Relaxed structures: I-42d CuAlS2(110) on P-1 In4Sn3O12(001)

2 cells of CuAlS2(110) on 2 of In4Sn3O12(001), with [1-1-1] along [010]; the film is strained by +0.7% and −2.6% in the plane and +0.9% along its normal. The learned potential PET-MAD placed the film on the substrate, for up to three pairs of terminations. DFT then relaxed up to 6 Å on each side of the interface, with the rest of the substrate held and the rest of the film rigid, and the same atoms of each slab alone.

The interface (20 Al, 20 Cu, 32 In, 96 O, 40 S and 24 Sn atoms), relaxed in r2SCAN+rVV10:
232
Lattice="-1.011 6.1835 0 -12.3552 0 0 0 0 56" pbc="T T F"
O -7.908 5.146 6.903
O -1.73 5.146 6.903
O -10.549 0.513 7.158
O -4.371 0.513 7.158
In -9.637 5.996 7.291
In -3.459 5.996 7.291
O -8.449 2.102 7.704
O -2.271 2.102 7.704
Sn -10.434 2.302 8.079
Sn -4.256 2.302 8.079
O -10.886 4.237 8.229
O -4.708 4.237 8.229
In -12.871 5.463 8.52
In -6.693 5.463 8.52
O -11.987 1.51 9.099
O -5.81 1.51 9.099
O -9.058 6.157 9.373
O -2.88 6.157 9.373
Sn -7.702 1.959 9.618
Sn -1.524 1.959 9.618
O -7.365 3.924 9.972
O -1.188 3.924 9.972
O -9.685 2.463 10.079
O -3.507 2.463 10.079
In -10.014 4.613 10.373
In -3.836 4.613 10.373
O -11.844 5.729 10.589
O -5.666 5.729 10.589
In -11.041 1.469 11.441
In -4.863 1.469 11.441
O -7.017 1.75 11.551
O -0.84 1.75 11.551
Sn -12.975 4.428 11.912
Sn -6.798 4.428 11.912
O -8.795 5.096 12.032
O -2.617 5.096 12.032
O -11.133 3.585 12.078
O -4.955 3.585 12.078
O -9.492 1.538 13.03
O -3.315 1.538 13.03
O -11.831 0.026 13.076
O -5.653 0.026 13.076
Sn -7.66 0.689 13.178
Sn -1.483 0.689 13.178
O -7.43 3.447 13.624
O -1.252 3.447 13.624
In -9.604 3.617 13.688
In -3.426 3.617 13.688
O -9.826 5.559 14.458
O -3.649 5.559 14.458
In -10.676 0.572 14.77
In -4.499 0.572 14.77
O -10.948 2.712 15.035
O -4.77 2.712 15.035
O -7.05 1.214 15.104
O -0.872 1.214 15.104
Sn -12.858 3.192 15.544
Sn -6.68 3.192 15.544
O -12.632 5.202 15.923
O -6.454 5.202 15.923
O -8.615 3.563 16.169
O -2.437 3.563 16.169
In -8.811 5.768 16.358
In -2.633 5.768 16.358
O -9.643 0.825 16.677
O -3.465 0.825 16.677
O -12.04 2.927 17.43
O -5.862 2.927 17.43
Sn -9.952 2.673 17.483
Sn -3.774 2.673 17.483
In -11.936 5.586 17.966
In -5.759 5.586 17.966
O -6.827 0.025 18.147
O -0.65 0.025 18.147
O -10.047 4.69 18.143
O -3.869 4.69 18.143
O -10.704 1.329 19.04
O -4.527 1.329 19.04
O -8.496 2.848 19.044
O -2.318 2.848 19.044
In -6.606 1.951 19.221
In -0.429 1.951 19.221
Sn -8.591 4.865 19.703
Sn -2.413 4.865 19.703
O -12.68 4.611 19.757
O -6.503 4.611 19.757
O -7.889 0.529 20.509
O -1.711 0.529 20.509
In -9.732 1.77 20.829
In -3.554 1.77 20.829
O -9.928 3.975 21.018
O -3.75 3.975 21.018
O -12.088 2.336 21.264
O -5.911 2.336 21.264
Sn -11.863 4.346 21.642
Sn -5.685 4.346 21.642
O -10.482 0.14 22.083
O -4.304 0.14 22.083
O -7.595 4.826 22.152
O -1.417 4.826 22.152
In -6.855 0.782 22.417
In -0.678 0.782 22.417
O -8.716 1.979 22.729
O -2.539 1.979 22.729
In -8.939 3.92 23.499
In -2.761 3.92 23.499
O -11.113 4.09 23.563
O -4.935 4.09 23.563
Sn -9.871 0.665 24.009
Sn -3.694 0.665 24.009
O -11.879 1.328 24.111
O -5.701 1.328 24.111
O -9.05 6 24.157
O -2.873 6 24.157
O -3.61 2.459 25.135
O -1.209 3.946 25.103
O -9.732 2.421 25.175
Sn -11.719 3.107 25.249
O -7.46 3.979 25.176
Sn -5.62 3.12 25.28
O -11.466 5.814 25.628
O -5.364 5.783 25.657
In -1.3 6.049 25.736
In -7.53 6.088 25.752
O -6.8 1.819 26.6
O -0.473 1.814 26.58
In -2.338 2.902 26.736
In -8.644 2.989 26.921
O -2.729 5.033 27.048
O -11.049 3.636 27.158
O -8.841 5.232 27.224
O -5.063 3.586 27.276
Sn -10.802 5.627 27.561
Sn -4.678 5.561 27.585
O -3.267 1.368 27.771
O -12.747 5.857 27.868
O -9.705 1.446 28.059
O -6.528 6.037 28.196
In -11.816 2.118 28.549
In -5.804 2.063 28.626
O -1.446 3.228 28.854
O -7.801 3.351 28.946
Sn -1.858 5.16 29.004
Sn -8.059 5.302 29.31
O -3.787 5.422 29.445
O -10.158 5.359 29.508
In -2.55 1.486 29.757
O -0.573 0.774 29.873
O -7.176 1.033 29.888
In -9.106 1.714 30.149
O -4.523 1.663 30.282
O -10.844 2.987 30.264
Al -10.683 4.533 31.097
S -5.251 4.195 31.737
S -10.557 0.343 31.775
S -8.506 4.87 31.871
Al -4.481 2.183 31.951
Cu -0.389 0.611 32.149
S -2.128 2.235 32.13
Cu -7.047 3.235 32.467
S -11.366 3.644 33.448
Al -6.972 0.057 33.666
S -4.841 0.733 33.679
Cu -10.521 1.565 33.687
S -2.343 5.357 33.706
S -8.179 1.947 33.81
Al -1.189 3.421 33.776
Cu -4.628 4.966 33.766
Cu -10.836 4.667 35.43
Al -0.797 0.243 35.615
Cu -4.124 1.737 35.606
S -1.878 2.203 35.572
Al -7.451 3.216 35.575
S -5.243 3.732 35.592
S -8.573 5.153 35.55
S -10.917 0.515 35.654
S -8.077 2.147 37.443
S -2.405 5.238 37.443
Cu -6.957 0.161 37.461
S -4.71 0.585 37.496
Al -10.297 1.726 37.456
Cu -1.285 3.253 37.461
S -11.394 3.677 37.496
Al -4.625 4.818 37.456
S -10.887 0.585 39.315
S -5.215 3.677 39.315
Cu -0.779 0.161 39.353
Al -4.117 1.727 39.353
S -1.899 2.146 39.368
Cu -7.462 3.252 39.353
Al -10.8 4.819 39.353
S -8.582 5.238 39.368
Al -6.955 0.181 41.22
S -4.736 0.601 41.207
Cu -10.298 1.707 41.224
Al -1.283 3.272 41.22
S -11.419 3.692 41.207
Cu -4.626 4.799 41.224
S -8.052 2.131 41.26
S -2.38 5.223 41.26
Al -0.776 0.181 43.117
S -10.912 0.6 43.131
Cu -4.121 1.707 43.116
S -1.874 2.131 43.079
Al -7.459 3.273 43.117
S -5.24 3.692 43.131
Cu -10.804 4.798 43.116
S -8.557 5.223 43.079
Cu -6.935 0.151 45.015
S -4.695 0.602 45.007
Al -10.318 1.724 44.985
S -8.088 2.132 44.978
Cu -1.263 3.243 45.015
S -11.378 3.694 45.007
Al -4.646 4.816 44.985
S -2.416 5.224 44.978
S -10.949 0.544 46.794
S -5.277 3.636 46.794
Al -4.082 1.731 46.894
S -1.851 2.061 46.885
Al -10.764 4.823 46.894
S -8.534 5.153 46.885
Cu -7.542 2.999 47.069
Cu -1.87 6.091 47.069
Al -6.879 0.67 48.177
Cu -10.06 2.022 48.179
Al -1.207 3.762 48.177
Cu -4.388 5.114 48.179
S -4.735 0.66 48.738
S -11.418 3.752 48.738
S -8.082 2.172 49.112
S -2.41 5.264 49.112

The strained slab of I-42d CuAlS2(110) alone (20 Al, 20 Cu and 40 S atoms), relaxed in r2SCAN+rVV10:
80
Lattice="-1.011 6.1835 0 -12.3552 0 0 0 0 30.72" pbc="T T F"
S -10.882 0.654 6.518
S -5.209 3.747 6.518
S -1.865 2.215 6.897
S -8.548 5.307 6.897
Cu -0.507 0.473 7.436
Cu -7.189 3.564 7.436
Al -4.014 2.226 7.453
Al -10.697 5.318 7.453
Cu -10.347 1.488 8.564
Cu -4.675 4.58 8.564
Al -6.893 0.195 8.744
Al -1.221 3.287 8.745
S -4.662 0.53 8.756
S -8.079 2.106 8.849
S -11.345 3.622 8.756
S -2.406 5.198 8.849
Cu -4.071 1.71 10.636
S -1.826 2.164 10.632
Cu -10.754 4.801 10.636
S -8.509 5.255 10.632
Al -0.765 0.193 10.666
S -10.894 0.604 10.665
Al -7.449 3.284 10.666
S -5.222 3.696 10.665
Cu -6.923 0.173 12.534
Al -10.263 1.739 12.529
S -8.044 2.159 12.516
Cu -1.251 3.265 12.534
Al -4.591 4.83 12.529
S -2.372 5.25 12.516
S -4.677 0.598 12.569
S -11.36 3.689 12.569
Cu -0.746 0.173 14.426
S -10.854 0.597 14.389
Al -4.084 1.739 14.426
S -1.865 2.158 14.441
Cu -7.429 3.265 14.426
S -5.182 3.689 14.389
Al -10.767 4.831 14.426
S -8.548 5.25 14.441
Al -6.922 0.193 16.293
S -4.702 0.613 16.28
Cu -10.265 1.719 16.297
S -8.018 2.143 16.333
Al -1.25 3.284 16.293
S -11.385 3.704 16.28
Cu -4.593 4.811 16.297
S -2.346 5.235 16.333
Al -0.742 0.193 18.19
S -10.879 0.612 18.204
Cu -4.087 1.719 18.189
S -1.84 2.143 18.152
Al -7.426 3.285 18.19
S -5.207 3.704 18.204
Cu -10.77 4.811 18.189
S -8.523 5.235 18.152
Cu -6.901 0.163 20.088
S -4.661 0.614 20.08
Al -10.284 1.736 20.058
S -8.055 2.145 20.051
Cu -1.229 3.255 20.088
S -11.345 3.706 20.08
Al -4.612 4.828 20.058
S -2.383 5.236 20.051
S -10.915 0.556 21.867
S -5.243 3.648 21.867
Al -4.048 1.743 21.967
S -1.818 2.073 21.958
Al -10.731 4.835 21.967
S -8.501 5.165 21.958
Cu -7.508 3.011 22.142
Cu -1.836 6.103 22.142
Al -6.845 0.682 23.25
Al -1.173 3.774 23.25
Cu -10.026 2.034 23.252
Cu -4.354 5.126 23.252
S -4.702 0.672 23.811
S -11.384 3.764 23.811
S -8.049 2.184 24.185
S -2.377 5.276 24.185

The interface (20 Al, 20 Cu, 32 In, 96 O, 40 S and 24 Sn atoms), relaxed in r2SCAN+rVV10:
232
Lattice="-1.011 6.1835 0 -12.3552 0 0 0 0 56" pbc="T T F"
O -12.134 0.258 6.739
O -5.957 0.258 6.739
O -9.467 1.635 6.871
O -3.29 1.635 6.871
Sn -7.613 1.059 7.274
Sn -1.435 1.059 7.274
O -7.353 3.173 7.471
O -1.175 3.173 7.471
In -9.416 3.551 7.778
In -3.239 3.551 7.778
O -9.763 5.561 8.08
O -3.585 5.561 8.08
In -10.771 0.534 8.314
In -4.594 0.534 8.314
O -10.947 2.676 8.872
O -4.769 2.676 8.872
O -7.054 1.22 9.242
O -0.876 1.22 9.242
Sn -12.81 3.22 9.403
Sn -6.633 3.22 9.403
O -12.556 5.202 9.64
O -6.379 5.202 9.64
O -8.636 3.621 9.961
O -2.459 3.621 9.961
In -8.941 5.779 10.221
In -2.764 5.779 10.221
O -9.719 0.814 10.41
O -3.541 0.814 10.41
Sn -9.963 2.646 11.28
Sn -3.785 2.646 11.28
O -12.031 3.021 11.293
O -5.853 3.021 11.293
In -11.96 5.579 11.721
In -5.782 5.579 11.721
O -6.827 0.025 11.938
O -0.65 0.025 11.938
O -10.047 4.69 11.934
O -3.869 4.69 11.934
O -10.704 1.329 12.831
O -4.527 1.329 12.831
O -8.496 2.848 12.835
O -2.318 2.848 12.835
In -6.606 1.951 13.012
In -0.429 1.951 13.012
O -12.68 4.611 13.548
O -6.503 4.611 13.548
Sn -8.591 4.865 13.494
Sn -2.413 4.865 13.494
O -7.889 0.529 14.301
O -1.711 0.529 14.301
In -9.732 1.77 14.62
In -3.554 1.77 14.62
O -9.928 3.975 14.809
O -3.75 3.975 14.809
O -12.088 2.336 15.055
O -5.911 2.336 15.055
Sn -11.863 4.346 15.434
Sn -5.685 4.346 15.434
O -10.482 0.14 15.874
O -4.304 0.14 15.874
O -7.595 4.826 15.943
O -1.417 4.826 15.943
In -6.855 0.782 16.208
In -0.678 0.782 16.208
O -8.716 1.979 16.52
O -2.539 1.979 16.52
In -8.939 3.92 17.29
In -2.761 3.92 17.29
O -11.113 4.09 17.354
O -4.935 4.09 17.354
Sn -9.871 0.665 17.8
Sn -3.694 0.665 17.8
O -11.879 1.328 17.902
O -5.701 1.328 17.902
O -9.05 6 17.948
O -2.873 6 17.948
O -9.748 2.441 18.945
O -3.57 2.441 18.945
O -7.41 3.953 18.9
O -1.232 3.953 18.9
Sn -11.755 3.104 19.047
Sn -5.578 3.104 19.047
O -11.525 5.862 19.493
O -5.347 5.862 19.493
In -7.521 6.032 19.557
In -1.343 6.032 19.557
O -6.732 1.79 20.327
O -0.555 1.79 20.327
In -8.593 2.986 20.639
In -2.416 2.986 20.639
O -8.865 5.126 20.904
O -2.688 5.126 20.904
O -11.144 3.628 20.974
O -4.967 3.628 20.974
Sn -10.775 5.607 21.414
Sn -4.597 5.607 21.414
O -9.538 1.433 21.792
O -3.36 1.433 21.792
O -12.71 5.978 22.038
O -6.532 5.978 22.038
In -11.895 1.999 22.227
In -5.717 1.999 22.227
O -7.56 3.239 22.547
O -1.382 3.239 22.547
O -9.957 5.342 23.299
O -3.78 5.342 23.299
Sn -7.869 5.087 23.353
Sn -1.692 5.087 23.353
In -8.843 1.818 23.835
In -2.665 1.818 23.835
O -6.953 0.921 24.012
O -0.776 0.921 24.012
O -10.922 2.44 24.016
O -4.745 2.44 24.016
O -8.602 3.729 24.911
O -2.46 3.755 24.916
O -12.56 5.238 24.891
O -6.444 5.252 24.964
In -10.673 4.35 25.072
In -4.521 4.377 25.131
Sn -5.508 1.132 25.535
O -9.554 0.827 25.573
O -3.455 0.786 25.618
Sn -11.653 1.073 25.561
O -11.931 2.926 26.394
O -5.762 2.925 26.477
In -7.598 4.157 26.69
In -1.377 4.179 26.654
O -0.686 0.129 26.764
O -6.791 0.259 26.98
O -9.958 4.758 27.1
O -3.928 4.753 27.227
Sn -2.568 0.549 27.467
Sn -8.802 0.569 27.456
O -2.267 2.586 27.727
O -10.733 0.914 27.867
O -8.508 2.565 27.905
O -4.337 1.092 28.236
In -10.855 3.134 28.268
In -4.591 3.217 28.489
O -12.811 4.298 28.678
O -6.767 4.503 28.715
In -6.021 0.305 29.112
In -12.004 0.067 29.325
O -1.684 0.548 29.312
O -8.23 0.449 29.516
Sn -1.46 2.608 29.632
O -6.083 2.232 29.763
Sn -7.848 3.133 29.836
O -11.873 2.14 29.914
O -9.776 3.905 29.885
O -3.027 3.767 30.174
Al -9.751 5.452 30.72
S -11.703 6.096 31.673
S -7.986 4.701 31.892
Cu -11.616 2.069 32.042
Al -2.951 3.605 31.971
S -1.566 1.879 32.108
S -5.065 3.203 32.227
Cu -6.021 5.133 32.636
S -7.789 1.528 33.677
S -2.096 4.884 33.7
Al -12.218 5.136 33.721
S -10.956 3.27 33.812
Cu -8.627 3.6 33.882
Cu -2.073 0.689 34.001
Al -5.714 2.122 34.039
S -4.309 0.353 34.094
S -10.59 0.126 35.592
Cu -8.315 0.676 35.699
Al -11.575 2.141 35.709
Cu -2.638 3.807 35.662
S -1.457 1.845 35.821
S -4.875 3.31 35.781
S -8.205 4.841 35.753
Al -5.983 5.23 35.796
S -4.336 0.194 37.597
Al -2.116 0.614 37.61
S -7.703 1.755 37.65
Cu -5.456 2.179 37.614
S -11.019 3.285 37.597
Al -8.8 3.706 37.61
S -2.031 4.847 37.65
Cu -12.139 5.271 37.614
S -10.515 0.194 39.521
Al -8.296 0.614 39.507
S -1.526 1.756 39.469
Cu -11.634 2.18 39.506
S -4.843 3.286 39.521
Al -2.624 3.705 39.507
S -8.209 4.847 39.469
Cu -5.962 5.271 39.506
S -4.361 0.209 41.413
Cu -2.115 0.633 41.377
S -7.678 1.74 41.36
Al -5.458 2.16 41.373
S -11.044 3.301 41.413
Cu -8.798 3.725 41.377
S -2.006 4.831 41.36
Al -12.141 5.252 41.373
S -10.54 0.21 43.233
S -4.867 3.301 43.233
Cu -8.293 0.634 43.27
S -1.501 1.74 43.285
Al -11.637 2.159 43.27
Cu -2.62 3.725 43.27
S -8.184 4.832 43.285
Al -5.965 5.251 43.27
S -4.325 0.208 45.131
Al -2.095 0.616 45.139
S -11.008 3.3 45.131
Al -8.778 3.708 45.139
S -7.718 1.738 45.16
Cu -5.478 2.189 45.169
S -2.046 4.83 45.16
Cu -12.161 5.281 45.169
S -1.464 1.797 46.948
S -8.147 4.888 46.948
S -10.562 0.279 47.038
Al -8.332 0.609 47.047
S -4.89 3.371 47.038
Al -2.66 3.701 47.047
Cu -11.554 2.433 47.222
Cu -5.882 5.525 47.222
Cu -2.353 0.318 48.332
Al -5.534 1.67 48.33
Cu -9.036 3.41 48.332
Al -12.217 4.762 48.33
S -7.678 1.68 48.891
S -2.006 4.772 48.891
S -4.331 0.168 49.265
S -11.014 3.26 49.265

The interface (20 Al, 20 Cu, 32 In, 96 O, 40 S and 24 Sn atoms), relaxed in r2SCAN+rVV10:
232
Lattice="-1.011 6.1835 0 -12.3552 0 0 0 0 57.6" pbc="T T F"
O -8.247 0.141 7.269
O -2.07 0.141 7.269
Sn -8.162 1.909 8.015
Sn -1.984 1.909 8.015
O -10.046 2.599 8.043
O -3.868 2.599 8.043
O -7.559 3.777 8.164
O -1.381 3.777 8.164
In -9.957 4.721 8.446
In -3.779 4.721 8.446
O -11.799 5.727 8.824
O -5.621 5.727 8.824
In -11.055 1.475 9.609
In -4.878 1.475 9.609
O -7.025 1.602 9.649
O -0.847 1.602 9.649
Sn -12.955 4.452 10.006
Sn -6.777 4.452 10.006
O -8.795 5.099 10.174
O -2.618 5.099 10.174
O -11.161 3.542 10.269
O -4.983 3.542 10.269
O -9.461 1.539 11.126
O -3.283 1.539 11.126
O -11.831 0.039 11.235
O -5.654 0.039 11.235
Sn -7.656 0.647 11.361
Sn -1.478 0.647 11.361
O -7.441 3.483 11.76
O -1.264 3.483 11.76
In -9.606 3.615 11.815
In -3.429 3.615 11.815
O -9.839 5.556 12.609
O -3.661 5.556 12.609
In -10.676 0.572 12.914
In -4.499 0.572 12.914
O -7.05 1.214 13.249
O -0.872 1.214 13.249
O -10.948 2.712 13.18
O -4.77 2.712 13.18
Sn -12.858 3.192 13.689
Sn -6.68 3.192 13.689
O -12.632 5.202 14.067
O -6.454 5.202 14.067
O -8.615 3.563 14.314
O -2.437 3.563 14.314
In -8.811 5.768 14.503
In -2.633 5.768 14.503
O -9.643 0.825 14.822
O -3.465 0.825 14.822
Sn -9.952 2.673 15.628
Sn -3.774 2.673 15.628
O -12.04 2.927 15.575
O -5.862 2.927 15.575
In -11.936 5.586 16.11
In -5.759 5.586 16.11
O -6.827 0.025 16.291
O -0.65 0.025 16.291
O -10.047 4.69 16.287
O -3.869 4.69 16.287
O -10.704 1.329 17.184
O -4.527 1.329 17.184
O -8.496 2.848 17.188
O -2.318 2.848 17.188
In -6.606 1.951 17.366
In -0.429 1.951 17.366
Sn -8.591 4.865 17.848
Sn -2.413 4.865 17.848
O -12.68 4.611 17.901
O -6.503 4.611 17.901
O -7.889 0.529 18.654
O -1.711 0.529 18.654
In -9.732 1.77 18.973
In -3.554 1.77 18.973
O -9.928 3.975 19.162
O -3.75 3.975 19.162
O -12.088 2.336 19.409
O -5.911 2.336 19.409
Sn -11.863 4.346 19.787
Sn -5.685 4.346 19.787
O -10.482 0.14 20.227
O -4.304 0.14 20.227
O -7.595 4.826 20.296
O -1.417 4.826 20.296
In -6.855 0.782 20.561
In -0.678 0.782 20.561
O -8.716 1.979 20.873
O -2.539 1.979 20.873
In -8.939 3.92 21.644
In -2.761 3.92 21.644
O -11.113 4.09 21.707
O -4.935 4.09 21.707
Sn -9.871 0.665 22.153
Sn -3.694 0.665 22.153
O -11.879 1.328 22.255
O -5.701 1.328 22.255
O -9.05 6 22.301
O -2.873 6 22.301
O -9.748 2.441 23.299
O -3.57 2.441 23.299
O -7.41 3.953 23.253
O -1.232 3.953 23.253
Sn -11.755 3.104 23.401
Sn -5.578 3.104 23.401
O -11.525 5.862 23.847
O -5.347 5.862 23.847
In -7.521 6.032 23.91
In -1.343 6.032 23.91
O -6.732 1.79 24.68
O -0.555 1.79 24.68
In -8.593 2.986 24.992
In -2.416 2.986 24.992
O -11.144 3.628 25.327
O -4.967 3.628 25.327
O -8.865 5.126 25.258
O -2.688 5.126 25.258
Sn -4.593 5.626 25.732
Sn -10.797 5.612 25.772
O -9.529 1.414 26.209
O -3.307 1.415 26.155
O -6.546 6.025 26.307
O -12.723 5.999 26.414
In -11.916 2.026 26.569
In -5.72 2.029 26.554
O -7.638 3.207 26.965
O -1.433 3.225 26.968
Sn -7.911 5.133 27.518
Sn -1.767 5.092 27.645
O -9.943 5.175 27.616
O -3.804 5.201 27.559
In -2.717 1.792 28.296
In -8.887 1.859 28.314
O -4.736 2.37 28.311
O -7.006 0.887 28.407
O -0.834 0.926 28.377
O -10.982 2.569 28.355
O -6.612 5.007 29.058
O -12.732 5.265 29.213
In -4.648 4.341 29.339
O -2.605 3.817 29.461
In -10.739 4.556 29.501
O -8.897 3.566 29.7
O -3.531 0.395 29.817
Sn -5.466 0.892 29.834
Sn -11.648 1.238 29.781
O -9.717 0.587 29.876
O -5.599 2.778 30.663
O -12.144 3.039 30.786
In -1.396 4.63 30.958
In -7.41 3.721 31.101
O -7.221 5.816 31.432
O -12.408 0.642 31.561
Al -12.374 2.22 32.499
S -3.662 0.248 33.024
S -10.327 3.243 32.976
Al -5.931 0.18 33.074
S -7.183 2.038 33.116
S -1.507 3.971 33.214
Cu -3.661 4.539 33.545
Cu -9.211 1.438 33.676
S -0.736 1.381 34.758
S -7.605 4.974 34.798
Al -2.975 1.188 34.922
Al -9.773 4.263 34.88
Cu -0.944 5.461 34.855
S -11.035 6.12 35.018
Cu -6.579 2.945 35.112
S -4.276 3.059 35.104
Cu -12.606 2.535 36.68
S -3.659 0.053 36.784
Al -9.336 1.15 36.818
S -10.364 3.135 36.768
Cu -6.923 5.806 36.842
S -7.11 1.593 36.857
Al -3.617 4.269 36.867
S -1.384 4.54 36.9
S -9.907 0.029 38.685
Cu -3.115 1.135 38.702
S -0.869 1.56 38.738
Al -6.455 2.701 38.698
S -4.235 3.121 38.685
Cu -9.798 4.227 38.702
S -7.552 4.651 38.738
Al -13.138 5.792 38.698
S -3.729 0.029 40.609
Cu -9.292 1.135 40.594
S -7.045 1.559 40.557
Al -12.631 2.701 40.595
S -10.412 3.12 40.609
Cu -3.62 4.227 40.594
S -1.373 4.651 40.557
Al -6.959 5.793 40.595
S -0.894 1.575 42.449
S -7.577 4.667 42.449
S -9.882 0.014 42.501
Al -3.113 1.155 42.461
Cu -6.457 2.681 42.466
S -4.21 3.105 42.501
Al -9.796 4.247 42.461
Cu -13.14 5.773 42.466
S -3.704 0.013 44.321
S -10.387 3.105 44.321
Al -9.289 1.155 44.358
S -7.07 1.574 44.373
Cu -12.634 2.681 44.358
Al -3.617 4.247 44.358
S -1.398 4.666 44.373
Cu -6.962 5.773 44.358
S -9.919 0.015 46.22
S -0.853 1.577 46.249
Al -6.476 2.698 46.227
S -4.247 3.107 46.22
S -7.536 4.668 46.249
Al -13.159 5.79 46.227
Cu -3.093 1.125 46.257
Cu -9.776 4.217 46.257
S -7.107 1.518 48.036
S -1.435 4.61 48.036
Al -12.595 2.705 48.136
S -10.365 3.035 48.126
Al -6.923 5.797 48.136
S -4.693 6.127 48.126
Cu -9.372 0.881 48.31
Cu -3.7 3.973 48.31
Al -3.037 1.644 49.418
Cu -6.218 2.996 49.42
Al -9.72 4.736 49.418
Cu -12.901 6.088 49.42
S -0.893 1.634 49.98
S -7.576 4.726 49.98
S -9.913 0.055 50.353
S -4.241 3.147 50.353
